Relaxed crystal structures

Ga3AlO6 (R-3), relaxed in r2SCAN:
{"group": "R-3", "cell": {"a": 4.929, "c": 26.675}, "sites": [["Ga", "6c", 0, 0, 0.0737], ["Ga", "6c", 0, 0, 0.1784], ["Ga", "6c", 0, 0, 0.3213], ["Al", "6c", 0, 0, 0.4258], ["O", "18f", 0.001, 0.2994, 0.3759], ["O", "18f", 0.0109, 0.6955, 0.1246]]}

Cd3Al2Ge3O12 (Ia-3d), relaxed in r2SCAN:
{"group": "Ia-3d", "cell": {"a": 12.092}, "sites": [["Cd", "24c", 0.125, 0, 0.25], ["Al", "16a", 0, 0, 0], ["Ge", "24d", 0.375, 0, 0.25], ["O", "96h", 0.0322, 0.0467, 0.6479]]}

Sc3Al5O12 (R-3), relaxed in r2SCAN:
{"group": "R-3", "cell": {"a": 9.937, "c": 13.547}, "sites": [["Sc", "18f", 0.4993, -0.0053, 0.3606], ["Al", "6c", 0, 0, 0.3575], ["Al", "6c", 0, 0, 0.1538], ["Al", "18f", 0.4978, -0.0055, 0.1509], ["O", "18f", 0.8431, 0.9805, 0.2502], ["O", "18f", 0.3463, 0.9894, 0.2404], ["O", "18f", 0.8456, 0.4917, 0.2439], ["O", "18f", 0.3404, 0.5007, 0.2484]]}
